Relaxed point defects in ZnS (R3m)

Each is one defect in a periodic cell, named by the atoms that it adds and removes. Nearby atoms may have rearranged, and its site needn't be the most stable one. Unless it was free, the lattice is the bulk crystal's, which may come from another functional.

Si in place of one S atom (S34SiZn35, charge -2), relaxed in r2SCAN:
70
Lattice="-7.6141 -6.594 0 1.9035 -9.8911 0 0 -2.198 15.6014" pbc="T T T"
S -5.705 -9.903 2.342
S -1.898 -9.876 2.341
S -3.825 -6.6 2.341
S -1.909 -3.299 2.344
S -5.719 -16.535 2.389
S -3.769 -13.167 2.381
S -0.037 -6.57 2.383
Zn -5.707 -14.294 3.01
Zn -3.791 -10.992 3.108
Zn -0.005 -10.998 3.12
Zn -5.718 -7.709 3.113
Zn -1.909 -7.681 3.11
Zn -3.809 -4.402 3.11
Zn -0.003 -4.395 3.109
S -5.708 -14.291 5.421
S -3.806 -10.988 5.461
S -0.014 -10.995 5.473
S -5.703 -7.7 5.469
S -1.905 -7.697 5.464
S -3.798 -4.408 5.463
S 0.001 -4.384 5.462
Zn -5.715 -16.476 6.224
Zn -3.814 -13.196 6.213
Zn -5.709 -9.894 6.243
Zn -1.915 -9.887 6.247
Zn -3.805 -6.599 6.245
Zn 0.01 -6.591 6.212
Zn -1.908 -3.299 6.25
S -0.01 -6.585 8.55
S -5.714 -16.482 8.555
S -3.793 -13.177 8.551
S -5.716 -9.906 8.568
S -1.92 -9.877 8.571
S -3.801 -6.59 8.571
S -1.908 -3.309 8.574
Zn -5.706 -14.267 9.344
Zn -1.91 -14.289 9.395
Zn -3.807 -10.991 9.396
Zn -0.015 -10.998 9.352
Zn -5.702 -7.703 9.351
Zn -1.896 -7.686 9.396
Zn -0.002 -4.402 9.395
S -5.7 -14.251 11.635
S -0.021 -11.004 11.641
S -5.684 -7.708 11.639
S -1.908 -14.299 11.707
S -3.805 -10.986 11.709
S -1.885 -7.684 11.709
S -0.007 -4.387 11.709
Zn -3.821 -13.195 12.52
Zn -0.01 -13.162 12.519
Zn -5.715 -9.866 12.519
Zn -1.879 -9.894 12.513
Zn -3.825 -6.613 12.518
Zn 0.034 -6.595 12.521
Zn -5.707 -16.479 12.572
Si -5.71 -16.49 14.835
S -3.723 -13.156 14.833
S -0.035 -13.223 14.83
S -5.728 -9.974 14.831
S -1.962 -9.829 14.826
S -3.771 -6.609 14.829
S -0.01 -6.544 14.832
Zn -3.865 -15.411 15.554
Zn -5.668 -12.152 15.574
Zn -1.861 -12.008 15.571
Zn 1.886 -12.033 15.56
Zn -3.888 -8.795 15.571
Zn 0.057 -8.81 15.557
Zn -1.916 -5.497 15.58

Si in place of one S atom (S34SiZn35, charge +2), loosely relaxed in r2SCAN:
70
Lattice="-7.6141 -6.594 0 1.9035 -9.8911 0 0 -2.198 15.6014" pbc="T T T"
Zn -3.914 -6.508 0.039
Zn -0.211 -6.427 0.008
Zn -3.831 -13.104 0.061
Zn -5.929 -9.785 0.141
Zn -2.165 -3.171 0.114
Zn -0.107 -0.35 0.134
S -3.885 -13.175 2.344
S -2.004 -9.88 2.275
S -3.877 -6.564 2.343
S -0.069 -6.583 2.308
S 1.827 -9.863 2.354
S -5.802 -9.849 2.416
S -2.023 -3.24 2.405
Zn -5.79 -14.244 3.13
Zn -3.883 -10.972 3.123
Zn -1.972 -7.688 3.098
Zn -0.103 -4.383 3.115
Zn -0.103 -10.943 3.157
Zn -5.759 -7.657 3.169
Zn -3.889 -4.387 3.167
S -3.805 -10.997 5.446
S -1.915 -7.716 5.421
S -0.01 -4.406 5.44
S -5.717 -14.296 5.477
S -0.02 -10.979 5.466
S -5.711 -7.704 5.478
S -3.814 -4.414 5.479
Zn -5.717 -16.519 6.214
Zn -3.79 -13.178 6.207
Zn -5.717 -9.916 6.212
Zn -1.921 -9.888 6.237
Zn -3.798 -6.617 6.215
Zn -0.045 -6.59 6.194
Zn -1.901 -3.294 6.196
S -5.667 -9.942 8.549
S -3.724 -6.673 8.545
S -1.809 -3.314 8.524
S -5.65 -16.549 8.588
S -3.705 -13.21 8.589
S -1.869 -9.911 8.574
S 0.021 -6.608 8.561
Zn -5.652 -14.314 8.793
Zn -3.665 -4.483 9.217
Zn -3.768 -10.989 9.347
Zn 0.017 -11.034 9.291
Zn -5.614 -7.757 9.288
Zn -1.834 -7.745 9.402
Zn 0.067 -4.417 9.357
S -1.564 -14.434 11.546
S 0.067 -11.008 11.64
S -5.49 -7.835 11.641
S -3.688 -11.169 11.682
S -1.717 -7.74 11.739
S 0.115 -4.467 11.7
Zn -3.516 -13.495 11.974
Zn -5.533 -17.007 12.426
Zn -1.738 -3.307 12.427
Zn -5.579 -10.055 12.455
Zn -1.857 -9.929 12.463
Zn -3.642 -6.658 12.475
Zn 0.102 -6.581 12.702
Si -5.388 -14.144 13.132
S -5.794 -15.97 14.458
S -4.114 -13.119 14.799
S -0.133 -13.101 14.755
S -5.784 -9.828 14.789
S -2.023 -9.812 14.781
S -3.93 -6.531 14.786
S -0.267 -6.403 15.01
Zn -1.978 -11.954 15.575

Si in place of one S atom (S34SiZn35, charge +4), loosely relaxed in r2SCAN:
70
Lattice="-7.6141 -6.594 0 1.9035 -9.8911 0 0 -2.198 15.6014" pbc="T T T"
Zn -5.669 -9.913 0.1
Zn -3.956 -6.519 0.128
Zn 0.292 -6.519 0.09
Zn -3.375 -12.998 0.24
Zn -2.151 -9.928 0.176
Zn -1.848 -3.803 0.221
Zn -7.488 -7.118 0.324
S 0.045 -6.597 2.326
S -3.769 -13.201 2.413
S -5.68 -9.885 2.376
S -1.887 -9.91 2.411
S -3.78 -6.597 2.377
S -1.875 -3.295 2.395
S -5.668 -16.502 2.467
Zn -5.698 -14.273 3.183
Zn -3.803 -10.987 3.221
Zn 0.017 -10.984 3.234
Zn -5.643 -7.724 3.248
Zn -1.869 -7.697 3.153
Zn -3.768 -4.423 3.228
Zn 0.054 -4.398 3.178
S -5.685 -14.288 5.485
S -3.789 -10.988 5.502
S -5.674 -7.694 5.54
S -1.873 -7.679 5.452
S -3.784 -4.401 5.504
S 0.029 -4.397 5.467
S 0.022 -10.987 5.553
Zn -5.663 -16.465 6.239
Zn -3.779 -13.182 6.231
Zn -1.921 -9.848 6.232
Zn 0.015 -6.584 6.219
Zn -1.877 -3.336 6.236
Zn -5.7 -9.903 6.251
Zn -3.762 -6.59 6.259
S -0.017 -6.554 8.547
S -3.768 -13.172 8.551
S -5.715 -9.899 8.573
S -1.939 -9.836 8.595
S -3.781 -6.562 8.585
S -1.893 -3.306 8.595
S -5.66 -16.44 8.721
Zn -0.01 -10.968 8.753
Zn -1.909 -14.274 9.333
Zn -5.708 -14.128 9.278
Zn -3.821 -11.006 9.293
Zn -5.588 -7.751 9.315
Zn -1.883 -7.639 9.328
Zn 0.022 -4.385 9.336
Zn -5.639 -16.394 11.456
S -5.717 -14.172 11.646
S -3.897 -11.019 11.64
S -1.911 -14.228 11.693
S -5.663 -7.702 11.699
S -1.921 -7.627 11.682
S -0.015 -4.389 11.698
S -0.004 -10.844 12.095
Zn -2.187 -9.762 12.335
Zn -3.8 -13.175 12.447
Zn 0.006 -13.242 12.375
Zn -5.757 -9.889 12.434
Zn -0.027 -6.586 12.447
Zn -3.81 -6.516 12.396
Si 0.086 -10.607 14.271
S -2.036 -10.005 14.732
S -3.866 -13.275 14.791
S 0.033 -12.755 14.788
S -5.672 -9.939 14.793
S -3.772 -6.607 14.772
S 0.07 -6.616 14.8

Si in place of one S atom (S34SiZn35, charge +3, atomic moments summing to 0.5 μB), relaxed in r2SCAN:
70
Lattice="-7.6141 -6.594 0 1.9035 -9.8911 0 0 -2.198 15.6014" pbc="T T T"
Zn -0.046 -6.406 0.038
Zn -1.759 -9.768 0.138
Zn -5.79 -9.746 0.103
Zn -3.743 -6.608 0.063
Zn -1.988 -3.197 0.111
Zn -3.538 -13.381 0.174
Zn -0.019 -0.437 0.2
S -0.004 -6.604 2.321
S -5.737 -16.506 2.402
S -3.825 -13.231 2.39
S -5.744 -9.877 2.381
S -1.921 -9.911 2.38
S -3.819 -6.615 2.355
S -1.936 -3.292 2.393
Zn -3.845 -10.999 3.123
Zn -1.913 -7.696 3.142
Zn -0.024 -4.413 3.149
Zn -5.751 -14.297 3.17
Zn -0.03 -11.016 3.225
Zn -5.704 -7.699 3.201
Zn -3.803 -4.443 3.177
S -3.812 -11.022 5.436
S -5.715 -14.32 5.513
S -0.012 -11.017 5.531
S -5.706 -7.719 5.514
S -1.906 -7.723 5.451
S -3.809 -4.431 5.475
S -0.001 -4.424 5.459
Zn -5.714 -16.536 6.233
Zn -3.779 -13.193 6.219
Zn -5.71 -9.936 6.217
Zn -1.936 -9.906 6.225
Zn -3.792 -6.618 6.231
Zn -0.041 -6.603 6.219
Zn -1.907 -3.344 6.229
S -5.717 -9.957 8.548
S -3.765 -13.205 8.585
S -1.951 -9.916 8.556
S -3.773 -6.622 8.562
S -0.032 -6.608 8.582
S -1.908 -3.364 8.559
S -5.71 -16.562 8.72
Zn -5.705 -14.303 8.783
Zn -1.886 -14.348 9.346
Zn -0.132 -11.093 9.285
Zn -5.579 -7.801 9.295
Zn -1.902 -7.751 9.343
Zn 0.007 -4.409 9.339
Zn -3.83 -11.011 9.353
Zn -5.718 -16.639 11.469
S -0.088 -11.068 11.646
S -1.893 -14.324 11.698
S -3.822 -11.004 11.705
S -5.63 -7.767 11.656
S -1.895 -7.728 11.685
S 0.015 -4.434 11.679
S -5.708 -14.462 12.26
Zn 0.026 -13.239 12.43
Zn -3.787 -6.606 12.449
Zn -3.684 -13.138 12.463
Zn -5.737 -9.935 12.471
Zn -1.921 -9.894 12.469
Zn -0.137 -6.549 12.541
Si -5.461 -15.034 14.38
S -0.042 -13.137 14.781
S -1.836 -9.879 14.806
S -5.689 -9.805 14.806
S -3.699 -6.644 14.785
S -4.016 -13.272 14.851
S -0.089 -6.394 14.862

Si in place of one S atom (S34SiZn35), relaxed in r2SCAN:
70
Lattice="-7.6141 -6.594 0 1.9035 -9.8911 0 0 -2.198 15.6014" pbc="T T T"
Zn -3.794 -13.19 0.045
Zn -5.719 -9.903 0.001
Zn -3.826 -6.574 0.045
Zn -0.004 -6.587 0.002
S -5.696 -16.478 2.303
S -5.706 -9.903 2.325
S -1.94 -9.87 2.296
S -0.004 -6.576 2.334
S -1.887 -3.3 2.321
S -3.78 -13.189 2.369
S -3.796 -6.552 2.365
Zn -0.021 -10.972 2.995
Zn -5.711 -14.28 3.091
Zn -3.802 -10.994 3.137
Zn -5.688 -7.704 3.079
Zn -1.899 -7.688 3.116
Zn 0.012 -4.385 3.147
Zn -3.773 -4.364 3.192
S -0.044 -10.91 5.287
S -5.713 -14.257 5.41
S -5.674 -7.68 5.38
S -3.789 -11.009 5.467
S -1.905 -7.678 5.454
S 0.016 -4.363 5.479
S -3.732 -4.325 5.551
Zn -5.749 -16.456 6.139
Zn -5.669 -9.854 6.228
Zn -1.897 -9.882 6.222
Zn -3.816 -6.564 6.194
Zn -0.003 -6.576 6.235
Zn -1.815 -3.108 6.226
Zn -3.817 -13.212 6.254
Si -5.727 -17.028 8.375
S -1.313 -2.533 8.491
S -4.055 -13.395 8.594
S -5.533 -9.969 8.564
S -2.032 -9.907 8.578
S -3.805 -6.598 8.551
S -0.091 -6.522 8.579
Zn 0.108 -4.274 9.334
Zn -6.124 -14.705 9.372
Zn -3.809 -11.201 9.402
Zn -5.672 -7.781 9.414
Zn -1.955 -7.687 9.357
Zn -2.382 -14.541 9.527
Zn -0.118 -10.425 9.661
S -5.729 -14.327 11.692
S -1.91 -14.302 11.72
S -3.802 -11.04 11.726
S -1.91 -7.708 11.698
S 0.007 -4.398 11.677
S -5.671 -7.72 11.761
S -0.024 -10.962 11.865
Zn -5.672 -16.486 12.537
Zn -3.844 -13.222 12.512
Zn 0.026 -13.199 12.469
Zn -5.7 -9.918 12.509
Zn -3.793 -6.62 12.53
Zn -0.002 -6.604 12.465
Zn -1.959 -9.876 12.554
S -3.819 -13.21 14.826
S -0.007 -13.196 14.804
S -5.704 -9.902 14.833
S -3.803 -6.591 14.841
S 0.001 -6.598 14.795
S -5.695 -16.478 14.855
S -1.929 -9.872 14.86
Zn -1.921 -12.085 15.576
Zn -1.893 -5.503 15.598
Zn -0.001 -2.201 15.587

Si in place of one S atom (S34SiZn35, charge +1, atomic moments summing to 0.5 μB), relaxed in r2SCAN:
70
Lattice="-7.6141 -6.594 0 1.9035 -9.8911 0 0 -2.198 15.6014" pbc="T T T"
Zn -3.8 -13.186 0.044
Zn -3.829 -6.57 0.039
Zn -0.001 -6.584 0.007
S -5.69 -16.473 2.32
S -5.701 -9.9 2.322
S -1.922 -9.873 2.312
S 0.005 -6.58 2.343
S -1.887 -3.283 2.331
S -3.78 -13.194 2.372
S -3.784 -6.547 2.362
Zn -0.004 -10.962 3.024
Zn -5.675 -7.7 3.04
Zn -5.704 -14.277 3.099
Zn -3.794 -10.996 3.113
Zn -1.894 -7.687 3.108
Zn 0.011 -4.383 3.118
Zn -3.769 -4.359 3.177
S -0.006 -10.904 5.356
S -5.622 -7.708 5.376
S -5.693 -14.274 5.451
S -3.767 -11.019 5.454
S -1.888 -7.681 5.451
S 0.036 -4.372 5.467
S -3.715 -4.315 5.546
Zn -5.641 -16.496 6.004
Zn -5.649 -9.892 6.212
Zn -1.906 -9.868 6.224
Zn -0.002 -6.58 6.23
Zn -3.775 -6.545 6.172
Zn -1.792 -3.144 6.215
Zn -3.79 -13.204 6.258
Si -5.782 -17.098 8.402
S -5.551 -9.99 8.548
S -3.799 -6.571 8.531
S -1.321 -2.545 8.52
S -4.058 -13.381 8.594
S -2.062 -9.884 8.575
S -0.105 -6.539 8.573
Zn -6.103 -14.639 9.386
Zn -3.809 -11.196 9.423
Zn -5.561 -7.835 9.353
Zn -1.968 -7.678 9.396
Zn 0.112 -4.315 9.354
Zn -2.407 -14.539 9.562
Zn -0.186 -10.43 9.677
S -5.749 -14.323 11.69
S -1.928 -14.293 11.738
S -3.825 -11.026 11.732
S -5.718 -7.703 11.681
S -1.94 -7.705 11.717
S -0.012 -4.403 11.673
S -0.046 -10.949 11.867
Zn -5.7 -16.475 12.549
Zn -3.862 -13.207 12.526
Zn 0.015 -13.193 12.474
Zn -5.731 -9.902 12.497
Zn -3.83 -6.615 12.531
Zn -0.028 -6.604 12.483
Zn -1.984 -9.87 12.586
S -3.822 -13.204 14.833
S -0.008 -13.193 14.803
S -5.71 -9.888 14.82
S -3.815 -6.589 14.837
S -0.006 -6.594 14.805
S -5.698 -16.48 14.854
S -1.928 -9.874 14.881
Zn -5.721 -12.089 15.593
Zn -1.917 -12.09 15.584
Zn 1.897 -12.092 15.591
Zn -1.905 -5.497 15.597
